Relaxed surfaces of SnSi9 (C2/m)

Miller indices refer to the conventional cell with roughly a = 6.8 Å, b = 19.6 Å, c = 7.8 Å, beta = 125.3°. A slab's termination, or an adsorbate's site, needn't be the most stable one. Unless it was free, the lattice is the bulk crystal's, which may come from another functional.

A (010) slab (72 Si and 8 Sn atoms), relaxed in r2SCAN:
80
Lattice="7.8421 0 0 -0.0173 11.0825 0 0 0 33.9308" pbc="T T F"
Sn 3.121 5.383 7.221
Sn 7.819 0.098 7.257
Si 5.264 10.916 8.182
Si 1.063 9.048 8.375
Si 1.605 6.85 8.839
Si 3.373 9.481 8.866
Si 4.081 7.225 9.003
Si 0.96 1.961 9.107
Si 2.928 3.399 9.127
Si 4.87 1.955 9.201
Si 6.667 9.259 9.23
Si 6.827 3.117 9.556
Si 6.749 4.913 11.016
Si 0.968 6.091 10.961
Si 4.71 6.19 11.039
Si 3.042 10.466 11.02
Si 1.049 0.704 11.141
Si 2.876 4.664 11.158
Si 6.898 10.499 11.219
Si 4.978 0.769 11.264
Si 0.976 7.602 12.817
Si 2.913 8.973 12.844
Si 0.951 2.11 13.049
Si 6.832 3.482 12.959
Si 4.856 7.614 12.95
Si 6.855 8.949 13
Si 4.894 2.162 13.103
Si 2.913 3.43 13.138
Si 0.98 6.227 14.739
Si 2.885 10.423 14.698
Si 4.888 0.589 14.824
Si 6.856 4.961 14.777
Si 0.945 0.667 14.928
Si 4.882 6.267 14.912
Si 6.827 10.33 14.946
Si 2.915 4.883 14.986
Si 1.073 1.973 16.914
Sn 6.946 3.568 16.931
Si 4.986 7.52 16.926
Sn 3.019 9.13 16.902
Sn 4.767 1.951 16.983
Si 2.8 3.561 16.959
Sn 0.839 7.514 16.955
Si 6.713 9.108 16.971
Si 0.959 0.751 18.939
Si 4.871 6.198 18.9
Si 2.904 4.814 18.974
Si 6.841 10.414 18.957
Si 6.805 4.854 19.147
Si 0.93 6.12 19.108
Si 2.897 10.493 19.062
Si 4.901 0.658 19.187
Si 4.873 7.651 20.747
Si 2.891 8.919 20.782
Si 6.835 8.971 20.836
Si 0.931 2.133 20.885
Si 2.93 3.467 20.935
Si 0.954 7.599 20.926
Si 4.873 2.109 21.041
Si 6.81 3.479 21.069
Si 2.808 10.313 22.621
Si 0.888 0.582 22.667
Si 4.91 6.417 22.727
Si 6.736 10.377 22.744
Si 3.076 4.892 22.846
Si 4.744 0.616 22.866
Si 6.818 4.99 22.924
Si 1.037 6.168 22.869
Si 0.959 7.964 24.329
Si 1.119 1.822 24.655
Si 2.916 9.126 24.685
Si 4.858 7.683 24.758
Si 6.826 9.12 24.779
Si 3.705 3.856 24.882
Si 4.413 1.6 25.02
Si 6.181 4.231 25.046
Si 6.723 2.033 25.511
Si 2.522 0.165 25.703
Sn 7.809 10.983 26.628
Sn 4.665 5.698 26.664

A (010) slab (36 Si and 4 Sn atoms), relaxed in r2SCAN with the first 16 atoms held:
40
Lattice="6.7832 0 0 2.2601 6.4062 0 0 0 31.939" pbc="T T F"
Si 5.607 2.761 12.789
Si 3.436 3.645 12.789
Si 5.647 0.396 12.982
Si 3.396 6.01 12.982
Si 2.25 0.254 14.974
Sn 2.415 2.779 14.974
Sn 6.628 3.627 14.974
Si 6.793 6.152 14.974
Si 5.647 0.396 16.965
Si 3.396 6.01 16.965
Si 5.607 2.761 17.159
Si 3.436 3.645 17.159
Si 2.274 0.423 18.875
Si 6.769 5.984 18.875
Si 2.246 2.803 19.002
Si 6.797 3.603 19.002
Si 2.318 2.841 7.06
Si 6.843 6.044 7.143
Si 2.561 0.626 7.778
Si 7.087 3.801 7.753
Si 3.369 3.591 9.041
Si 5.634 0.386 9.121
Si 5.568 2.743 9.099
Si 3.324 5.957 9.162
Si 2.249 2.802 10.955
Si 6.81 3.616 10.953
Si 2.277 0.421 11.054
Si 6.778 5.993 11.055
Si 5.675 0.459 20.791
Si 3.344 5.94 20.773
Si 5.655 2.836 20.888
Si 3.399 3.569 20.881
Si 2.287 0.323 22.62
Si 2.167 2.692 22.711
Si 6.846 3.751 22.725
Si 6.838 6.15 22.749
Si 3.334 2.959 24.693
Si 5.739 3.348 24.715
Sn 4.125 5.401 24.997
Sn 4.935 0.849 25.336

A (110) slab (36 Si and 4 Sn atoms), relaxed in r2SCAN:
40
Lattice="7.8421 0 0 -1.9649 10.2086 0 0 0 24.1169" pbc="T T F"
Sn 4.294 9.734 7.034
Si 0.986 4.876 7.296
Si 4.907 4.828 7.943
Si 1.82 9.473 7.987
Si 4.874 7.213 8.194
Si 0.94 7.278 8.245
Si 2.845 3.778 8.452
Si 6.979 3.832 8.492
Si 6.85 1.436 9.031
Si 2.952 1.329 9.107
Si 2.944 7.199 9.542
Si -1.034 7.293 9.576
Si 0.936 0.961 10.391
Si 4.94 1.239 10.433
Si 2.933 5.07 10.516
Si 6.852 5.137 10.504
Si -1.121 8.93 11.254
Sn 3.086 9.019 11.34
Si 0.966 4.635 11.735
Si 4.908 4.825 11.811
Si 0.987 2.376 12.306
Si 4.928 2.566 12.382
Sn 0.844 8.39 12.777
Si 5.05 8.479 12.863
Si 2.962 2.131 13.601
Si 6.885 2.064 13.613
Si 0.955 5.962 13.684
Si 4.959 6.24 13.725
Si 4.963 10.116 14.541
Si 2.951 0.002 14.574
Si 2.943 5.872 15.01
Si -0.955 5.765 15.086
Si 6.758 3.368 15.625
Si 3.049 3.423 15.665
Si 2.99 10.131 15.871
Si -0.945 10.197 15.923
Si 2.11 7.936 16.13
Si 0.987 2.373 16.174
Si 4.909 2.325 16.821
Sn -0.364 7.675 17.083

A (001) slab (36 Si and 4 Sn atoms), relaxed in r2SCAN:
40
Lattice="6.7932 0 0 -3.3966 9.8254 0 0 0 24.7021" pbc="T T F"
Si 0.731 2.013 6.845
Si -2.666 7.813 6.845
Si 1.53 0 7.732
Sn 4.06 0 7.722
Si 4.146 4.031 7.677
Si 0.75 5.794 7.677
Si 5.471 2.167 8.016
Si 1.864 3.768 7.969
Si -1.532 6.057 7.969
Si 2.074 7.659 8.016
Si 2.592 0 10.182
Si 5.617 2.191 10.355
Si 2.268 3.878 10.355
Si -1.129 5.948 10.355
Si 2.221 7.634 10.355
Sn 0.068 0 10.938
Si 3.428 1.979 11.17
Si 0.029 4.043 11.166
Si 3.426 5.783 11.166
Si 0.032 7.847 11.17
Si 3.365 1.979 13.532
Si -0.029 4.043 13.536
Si 3.368 5.783 13.536
Si -0.032 7.847 13.532
Sn 6.725 0 13.764
Si 1.176 2.191 14.347
Si 4.526 3.878 14.347
Si 1.129 5.948 14.347
Si -2.221 7.634 14.347
Si 4.201 0 14.52
Si 1.322 2.167 16.686
Si 4.929 3.768 16.733
Si 1.532 6.057 16.733
Si -2.074 7.659 16.686
Sn 2.734 0 16.98
Si 5.263 0 16.97
Si 2.647 4.031 17.025
Si -0.75 5.794 17.025
Si 6.062 2.013 17.857
Si 2.666 7.813 17.857

A (11-1) slab (36 Si and 4 Sn atoms), relaxed in r2SCAN:
40
Lattice="6.7832 0 0 1.1301 10.3344 0 0 0 25.9476" pbc="T T F"
Sn 7.682 10.15 7.119
Si 5.707 8.458 7.779
Si 3.259 8.57 7.962
Si 5.701 4.39 8.121
Si 2.261 6.519 8.367
Si 6.694 6.486 8.579
Si 3.561 4.742 9.108
Si 2.294 2.813 9.35
Si 5.824 0.818 9.522
Si 6.769 2.994 9.73
Si 3.506 0.981 10.038
Si 3.394 9.319 10.209
Si 6.77 7.504 10.774
Si 1.146 9.562 10.966
Si 3.366 5.719 11.316
Si 4.539 7.763 11.554
Si 6.731 3.913 11.91
Si 1.149 5.925 12.103
Sn 3.547 1.859 12.49
Si 4.555 4.21 12.684
Si 7.879 10.096 13.263
Sn 0.973 2.112 13.457
Si 4.501 8.381 13.845
Si 4.572 0.058 14.038
Si 1.112 6.543 14.394
Si 2.284 8.587 14.631
Si 4.504 4.744 14.981
Si 5.663 6.801 15.174
Si 2.256 4.987 15.739
Si 1.014 2.99 15.91
Si 4.534 0.977 16.218
Si 5.48 3.153 16.426
Si 2.227 1.158 16.597
Si 2.089 9.563 16.839
Si 5.74 7.82 17.368
Si 3.389 7.786 17.58
Si 6.733 9.915 17.827
Si 2.391 5.736 17.985
Si 6.726 5.848 18.169
Sn 4.751 4.155 18.828

A (10-1) slab (72 Si and 8 Sn atoms), relaxed in r2SCAN:
80
Lattice="6.7832 0 0 0 19.6508 0 0 0 24.7735" pbc="T T F"
Sn 1.392 0 6.426
Si 4.375 5.993 6.85
Si 4.375 13.658 6.85
Si 2.051 9.825 7.335
Si 0.93 7.855 7.5
Si 0.93 11.796 7.5
Si 4.392 2.204 7.689
Si 1.018 4.074 7.736
Si 1.018 15.577 7.736
Si 4.392 17.446 7.689
Sn 5.7 0 7.85
Si 4.297 9.825 7.934
Si 2.119 2.043 8.023
Si 5.497 4.213 7.965
Si 2.282 6.005 8.004
Si 5.432 7.75 8.031
Si 5.432 11.901 8.031
Si 2.282 13.645 8.004
Si 5.497 15.437 7.965
Si 2.119 17.608 8.023
Sn 2.649 9.825 10.156
Si 2.225 1.957 10.407
Si 5.625 3.891 10.376
Si 2.245 5.787 10.396
Si 5.646 7.612 10.381
Si 5.646 12.039 10.381
Si 2.245 13.863 10.396
Si 5.625 15.76 10.376
Si 2.225 17.694 10.407
Si 5.64 0 10.494
Si 3.351 0 11.078
Sn 6.759 9.825 11.118
Si 6.753 1.976 11.177
Si 3.382 3.878 11.184
Si 0.034 5.773 11.221
Si 0.034 13.878 11.221
Si 3.382 15.773 11.184
Si 6.753 17.675 11.177
Si 3.477 7.619 11.252
Si 3.477 12.032 11.252
Si 6.696 2.207 13.522
Si 6.696 17.444 13.522
Si 3.356 4.053 13.553
Si 0.008 5.947 13.59
Si 3.42 7.85 13.596
Si 3.42 11.801 13.596
Si 0.008 13.704 13.59
Si 3.356 15.598 13.553
Sn 3.414 0 13.656
Si 0.039 9.825 13.696
Si 4.533 9.825 14.279
Si 4.527 2.214 14.393
Si 1.145 4.038 14.377
Si 4.549 5.934 14.397
Si 1.166 7.868 14.366
Si 1.166 11.782 14.366
Si 4.549 13.716 14.397
Si 1.145 15.613 14.377
Si 4.527 17.437 14.393
Sn 0.741 0 14.618
Si 4.741 2.076 16.742
Si 4.741 17.575 16.742
Si 5.877 0 16.839
Si 1.108 3.82 16.77
Si 4.676 5.612 16.809
Si 1.271 7.782 16.75
Si 1.271 11.869 16.75
Si 4.676 14.039 16.809
Si 1.108 15.831 16.77
Sn 4.474 9.825 16.924
Si 2.372 5.752 17.037
Si 2.372 13.899 17.037
Si 5.782 7.621 17.085
Si 5.782 12.03 17.085
Si 2.46 1.971 17.274
Si 2.46 17.68 17.274
Si 1.339 0 17.438
Si 5.798 3.832 17.924
Si 5.798 15.819 17.924
Sn 1.998 9.825 18.347

A (13-1) slab (54 Si and 6 Sn atoms), relaxed in r2SCAN:
60
Lattice="6.7832 0 0 3.3902 13.7433 0 0 0 27.7479" pbc="T T F"
Sn 9.748 13.31 7.395
Si 6.906 9.239 7.571
Si 2.607 4.173 7.776
Si 4.765 8.714 8.238
Si 7.494 11.548 8.222
Si 7.264 3.87 8.634
Si 3.27 6.773 8.558
Si 5.346 12.539 8.738
Si 5.877 1.879 8.879
Si 7.943 7.728 9.07
Si 3.555 2.475 9.237
Si 4.29 10.589 9.593
Si 6.66 5.849 9.712
Si 8.844 11.16 10.17
Si 2.299 0.599 10.281
Si 4.522 6.351 10.482
Si 6.828 1.109 10.926
Si 7.823 9.193 10.942
Sn 3.641 4.062 11.262
Si 5.58 9.82 11.471
Si 9.023 12.945 11.716
Sn 7.817 4.755 11.813
Si 4.479 7.897 12.263
Si 6.789 13.53 12.265
Si 6.764 2.595 12.777
Si 2.221 8.43 12.828
Si 5.624 11.591 13.056
Si 4.603 3.177 13.443
Si 3.398 12.146 13.632
Si 7.923 6.524 13.676
Si 3.382 1.292 14.116
Si 5.64 6.914 14.072
Si 8.96 10.261 14.305
Si 1.156 1.846 14.692
Si 4.559 5.007 14.92
Si 6.799 10.843 14.971
Si 2.301 5.54 15.485
Si 3.381 13.651 15.483
Sn 5.747 8.682 15.935
Si 4.54 0.492 16.031
Si 1.2 3.618 16.277
Sn 3.139 9.376 16.486
Si 5.741 4.245 16.806
Si 6.736 12.328 16.822
Si 2.259 7.087 17.266
Si 4.482 12.839 17.467
Si 4.719 2.278 17.578
Si 6.904 7.589 18.035
Si 2.49 2.849 18.155
Si 3.225 10.963 18.511
Si 5.621 5.71 18.678
Si 7.687 11.559 18.868
Si 1.434 0.899 19.01
Si 6.3 9.567 19.114
Si 3.51 6.665 19.19
Si 6.069 1.89 19.526
Si 2.015 4.724 19.51
Si 4.174 9.264 19.972
Si 6.658 4.198 20.177
Sn 3.816 0.128 20.353

A (13-2) slab (72 Si and 8 Sn atoms), relaxed in r2SCAN:
80
Lattice="11.0825 0 0 -2.7614 11.4513 0 0 0 27.373" pbc="T T F"
Sn 2.111 10.602 7.076
Si 3.792 4.172 7.267
Si 2.276 2.412 7.711
Si 9.533 4.917 7.675
Si 6.637 0.923 7.878
Si 5.851 3.088 8.238
Si 5.41 7.707 8.318
Si 0.221 3.31 8.369
Si 6.912 9.425 8.559
Si 3.31 0.526 8.826
Si -0.913 6.812 8.776
Si 8.767 0.206 8.871
Si 7.612 4.451 9.078
Si 2.293 4.429 9.222
Si -1.941 8.917 9.201
Sn 3.374 9.086 9.214
Si 10.248 1.804 9.826
Si 4.792 1.924 10.034
Si 6.224 6.162 9.951
Si 0.839 6.139 10.175
Si -0.696 10.634 10.352
Si 4.761 10.753 10.68
Si 8.882 3.455 10.818
Si 3.442 3.549 11.058
Si 2.062 7.922 11.109
Sn 7.59 7.969 11.14
Si 0.653 0.805 11.409
Si 6.182 0.939 11.651
Si -0.638 4.987 11.718
Si 4.878 5.275 11.767
Si 0.708 9.638 12.069
Si 6.162 9.776 12.301
Si 2.043 2.403 12.56
Si 7.598 2.589 12.581
Si 3.574 7.032 12.669
Sn 9.185 6.821 13.044
Si 2.055 11.256 13.18
Si 7.641 11.406 13.164
Si 0.563 3.995 13.467
Si 6.209 4.251 13.491
Si 4.861 8.582 13.882
Si -0.576 8.838 13.905
Si 3.43 1.427 14.209
Si 9.016 1.577 14.193
Sn 1.885 6.012 14.329
Si 7.496 5.801 14.704
Si 3.472 10.244 14.792
Si -2.055 10.43 14.813
Si 4.909 3.057 15.072
Si -0.72 3.195 15.304
Si 6.192 7.558 15.606
Si 7.65 0.442 15.722
Si 0.626 7.846 15.655
Si 2.096 0.577 15.964
Sn 3.48 4.864 16.233
Si 9.009 4.911 16.264
Si 7.628 9.284 16.315
Si 2.189 9.378 16.555
Si 6.309 2.08 16.693
Si 0.684 2.199 17.021
Si -0.851 6.694 17.198
Si 6.278 10.909 17.339
Si 4.846 6.671 17.422
Si 0.822 11.029 17.547
Sn 7.696 3.747 18.159
Si 1.929 3.916 18.172
Si 8.777 8.404 18.151
Si 3.458 8.383 18.295
Si 10.522 0.856 18.547
Si 5.065 1.176 18.502
Si 0.901 6.021 18.597
Si 4.158 3.408 18.814
Si -0.233 9.523 19.004
Si 5.661 5.126 19.055
Si 5.22 9.745 19.135
Si 7.195 0.458 19.495
Si 1.537 7.916 19.698
Si -2.289 10.422 19.662
Si 7.279 8.661 20.106
Sn 8.959 2.231 20.297

A (11-2) slab (54 Si and 6 Sn atoms), relaxed in r2SCAN with the first 24 atoms held:
60
Lattice="10.396 0 0 -2.9568 10.6807 0 0 0 25.4863" pbc="T T F"
Si 2.955 1.517 10.612
Si 1.589 6.901 10.656
Si 4.368 3.382 10.985
Si 3.002 8.766 11.029
Si 6.498 2.459 11.347
Si 5.183 7.915 11.392
Si 6.744 9.681 11.671
Sn 8.185 4.311 11.889
Si 0.233 3.603 12.202
Si -1.448 8.957 12.172
Si 2.938 0.127 12.556
Si 1.586 5.49 12.562
Si 3.756 4.617 12.93
Si 2.152 9.935 12.925
Si 6.462 1.141 13.285
Si 5.185 6.468 13.314
Sn 8.905 0.433 13.598
Si 7.39 5.744 13.815
Si 0.196 2.285 14.14
Si -1.445 7.51 14.094
Si 2.327 1.362 14.501
Si 0.736 6.659 14.457
Si 2.148 8.524 14.83
Si 3.739 3.227 14.874
Si 8.688 4.485 7.628
Si 4.871 2.742 7.679
Si 4.157 8.436 7.714
Si 1.962 7.694 7.846
Sn 7.731 9.111 7.872
Si 7.086 2.872 8.175
Si 0.082 9.241 8.208
Si 1.957 5.529 8.729
Si 4.171 0.604 8.776
Si 0.205 3.977 8.762
Si 4.191 4.665 9.008
Si 5.328 6.811 9.244
Si 3.248 10.119 9.175
Sn 7.967 6.165 9.547
Si 7.651 1.166 9.608
Si 9.862 0.362 9.765
Si 0.772 2.257 10.246
Si -0.507 7.964 10.208
Si 5.923 2.487 15.24
Si 4.245 7.461 15.278
Si 7.228 4.382 15.721
Si -0.957 3.578 15.878
Sn 6.166 9.26 15.939
Si -1.591 8.614 16.243
Si 0.489 5.305 16.311
Si 2.503 0.079 16.478
Si 6.489 0.767 16.724
Si 2.524 4.14 16.71
Si 1.781 9.895 16.757
Si -0.392 1.872 17.311
Si 3.655 6.184 17.278
Sn 6.402 6.314 17.615
Si 1.775 7.73 17.64
Si 1.823 2.002 17.807
Si -0.419 6.989 17.772
Si 8.402 0.259 17.859
